Relaxed surfaces of SnBaF6 (R-3)

Miller indices refer to the conventional cell with roughly a = 7.5 Å, c = 7.5 Å. A slab's termination, or an adsorbate's site, needn't be the most stable one. Unless it was free, the lattice is the bulk crystal's, which may come from another functional.

A (11-20) slab (3 Ba, 18 F and 3 Sn atoms), relaxed in r2SCAN+rVV10:
24
Lattice="4.9527 0 0 -1.2639 6.4188 0 0 0 26.2386" pbc="T T F"
F 1.011 1.014 8.051
F 2.243 5.68 8.312
F -0.436 4.598 9.046
Sn -1.239 6.39 9.386
Ba 1.831 3.206 9.548
F 4.127 1.742 9.755
F 1.491 0.52 10.608
F 2.746 5.542 10.912
F 0.35 4.038 11.623
F 2.757 2.686 12.029
F 0.047 1.4 12.751
Ba 2.476 0 13.119
Sn -0.632 3.209 13.119
F 3.642 5.019 13.487
F 0.932 3.733 14.209
F 3.339 2.381 14.615
F 0.942 0.877 15.327
F 2.197 5.899 15.631
F -0.438 4.677 16.483
Ba 1.858 3.213 16.69
Sn 4.927 0.029 16.853
F 4.125 1.82 17.193
F 1.446 0.739 17.927
F 2.678 5.405 18.187

A (14-50) slab (8 Ba, 48 F and 8 Sn atoms), relaxed in r2SCAN+rVV10 with the first 32 atoms held:
64
Lattice="7.4032 0 0 2.4677 11.361 0 0 0 28.4761" pbc="T T F"
F 1.238 3.336 12
F 6.165 11.294 11.987
F 6.165 1.78 12.143
F 6.174 6.335 12.117
Ba 3.702 9.738 12.13
Sn 7.403 9.738 12.13
F 3.697 4.779 12.26
F 8.641 8.182 12.273
F 3.697 7.236 13.392
F 8.641 10.64 13.405
F 3.706 2.277 13.522
Ba 1.234 5.681 13.535
Sn 4.935 5.681 13.535
F 6.165 9.084 13.548
F 1.23 0.722 13.665
F 6.174 4.125 13.678
F 1.23 3.179 14.798
F 6.174 6.582 14.811
Sn 2.468 1.623 14.941
Ba 6.169 1.623 14.941
F 3.706 9.581 14.928
F 3.697 5.026 14.954
F 3.706 0.067 15.084
F 8.633 8.025 15.071
F 3.706 2.524 16.217
F 8.633 10.482 16.204
F 1.238 5.523 16.333
Sn 2.468 8.927 16.346
Ba 6.169 8.927 16.346
F 1.23 0.969 16.359
F 6.165 3.968 16.476
F 3.706 7.371 16.489
F 3.9 7.011 8.036
F 8.591 5.595 8.166
F 8.654 7.957 9.23
Sn 2.519 6.456 9.323
F 1.369 2.9 9.403
F 6.033 1.711 9.513
F 3.728 4.877 9.534
Ba 6.287 6.498 9.497
F 6.318 4.058 10.575
F 3.721 7.431 10.599
Sn 7.418 2.392 10.721
Ba 3.709 2.506 10.837
F 1.358 5.822 10.82
F 6.161 8.868 10.839
F 8.662 10.396 10.8
F 1.173 0.785 10.912
Ba 3.695 4.798 17.64
F 6.23 6.518 17.564
F 3.71 9.797 17.637
F 6.045 1.482 17.656
F 8.612 8.268 17.676
Sn 7.389 4.911 17.755
F 1.085 3.245 17.901
F 6.15 11.233 17.877
F 3.675 2.426 18.942
Ba 1.116 0.805 18.979
F 1.371 5.593 18.963
F 6.034 4.403 19.073
Sn 4.884 0.848 19.153
F 8.62 10.708 19.246
F 6.215 1.709 20.31
F 3.503 0.292 20.44

A (10-10) slab (5 Ba, 30 F and 5 Sn atoms), relaxed in r2SCAN+rVV10 with the first 14 atoms held:
40
Lattice="7.4032 0 0 0 7.4375 0 0 0 27.4214" pbc="T T F"
F 6.174 5.937 11.998
F 3.706 4.093 12.194
F 6.174 1.126 12.646
F 1.23 2.592 12.628
F 3.697 7.063 13.08
F 1.23 5.219 13.276
Sn 2.468 3.719 13.711
Ba 6.169 3.719 13.711
F 3.706 2.218 14.145
F 1.238 0.374 14.341
F 3.706 4.845 14.793
F 6.165 6.311 14.775
F 1.23 3.345 15.227
F 6.165 1.501 15.423
F 1.381 4.004 8.062
F 6.061 2.67 8.42
F 6.142 5.161 9.088
Sn 7.402 3.688 9.43
Ba 3.762 3.769 9.584
F 1.205 2.172 9.917
F 6.233 0.383 10.149
F 1.211 4.874 10.508
F 3.703 6.325 10.478
F 6.231 3.331 11.01
F 3.722 1.473 11.063
Ba 1.175 0.01 11.609
Sn 4.954 7.431 11.562
Ba 3.761 7.428 15.813
Sn 7.384 0.006 15.859
F 6.108 4.107 16.411
F 1.213 5.964 16.358
F 1.233 1.113 16.943
F 3.724 2.564 16.914
F 6.105 7.055 17.272
F 3.731 5.265 17.505
Ba 1.173 3.668 17.837
Sn 4.936 3.749 17.992
F 6.196 2.277 18.333
F 6.278 4.767 19.002
F 3.555 3.433 19.36

A (10-11) slab (6 Ba, 36 F and 6 Sn atoms), relaxed in r2SCAN+rVV10:
48
Lattice="6.542 0 0 0 7.4375 0 0 0 30.3781" pbc="T T F"
Ba 2.841 0.13 8.533
F 2.24 2.608 8.708
F 5.346 6.523 8.775
F 1.825 5.303 9.171
F 4.891 1.502 9.446
F 4.153 4.197 10.149
F 0.974 0.437 10.162
Sn 2.255 3.753 10.349
Sn 5.61 0.01 10.506
F 0.404 3.33 10.739
F 3.707 7.02 10.904
F 2.904 2.199 11.427
F 6.305 5.934 11.522
F 2.419 4.847 12.002
F 5.836 1.091 12.126
Ba 5.072 3.722 12.694
Ba 1.845 0.002 12.933
F 1.142 2.603 13.559
F 4.443 6.328 13.592
F 3.983 1.489 14.101
F 0.668 5.232 14.087
F 3.235 4.116 14.818
F 0.032 0.4 14.913
Sn 1.324 3.72 15.166
Sn 4.662 7.437 15.212
F 5.954 3.319 15.466
F 2.751 7.04 15.56
F 2.003 2.229 16.277
F 5.318 5.924 16.291
F 4.843 1.116 16.819
F 1.543 4.829 16.786
Ba 4.141 3.717 17.445
Ba 0.914 7.434 17.684
F 0.15 2.628 18.252
F 3.567 6.309 18.376
F 6.223 5.222 18.856
F 3.082 1.52 18.951
F 2.279 4.136 19.474
F 5.582 0.389 19.639
Sn 0.376 3.709 19.872
Sn 3.73 7.403 20.029
F 5.012 3.282 20.216
F 1.833 6.96 20.229
F 1.095 2.217 20.932
F 4.161 5.854 21.207
F 0.64 4.633 21.603
F 3.745 1.11 21.67
Ba 3.145 3.588 21.845

A (11-20) slab (5 Ba, 30 F and 5 Sn atoms), relaxed in r2SCAN+rVV10 with the first 14 atoms held:
40
Lattice="4.9527 0 0 -1.2639 6.4188 0 0 0 33.6761" pbc="T T F"
F 3.623 5.039 13.493
F 0.923 3.744 14.246
F 3.327 2.352 14.62
F 0.993 0.857 15.338
F 2.133 5.885 15.712
F -0.566 4.59 16.464
Sn 0 0 16.838
Ba 1.844 3.209 16.838
F 4.255 1.829 17.212
F 1.555 0.534 17.964
F 2.695 5.562 18.339
F 0.362 4.067 19.056
F 2.765 2.675 19.431
F 0.066 1.38 20.183
F 1.015 1.022 8.054
F 2.246 5.684 8.311
F -0.433 4.61 9.062
Sn -1.24 6.401 9.384
Ba 1.826 3.216 9.571
F 4.124 1.752 9.752
F 1.486 0.534 10.612
F 2.741 5.559 10.912
F 0.349 4.051 11.656
F 2.77 2.701 12.039
F 0.06 1.417 12.772
Ba 2.486 0.009 13.104
Sn -0.635 3.222 13.157
Sn -0.629 3.197 20.519
Ba 1.203 6.41 20.572
F 3.629 5.002 20.904
F 0.919 3.718 21.637
F 3.34 2.367 22.02
F 0.948 0.859 22.764
F 2.202 5.885 23.064
F -0.435 4.666 23.924
Ba 1.863 3.203 24.105
Sn 4.929 0.018 24.292
F 4.122 1.809 24.614
F 1.443 0.735 25.365
F 2.674 5.396 25.622
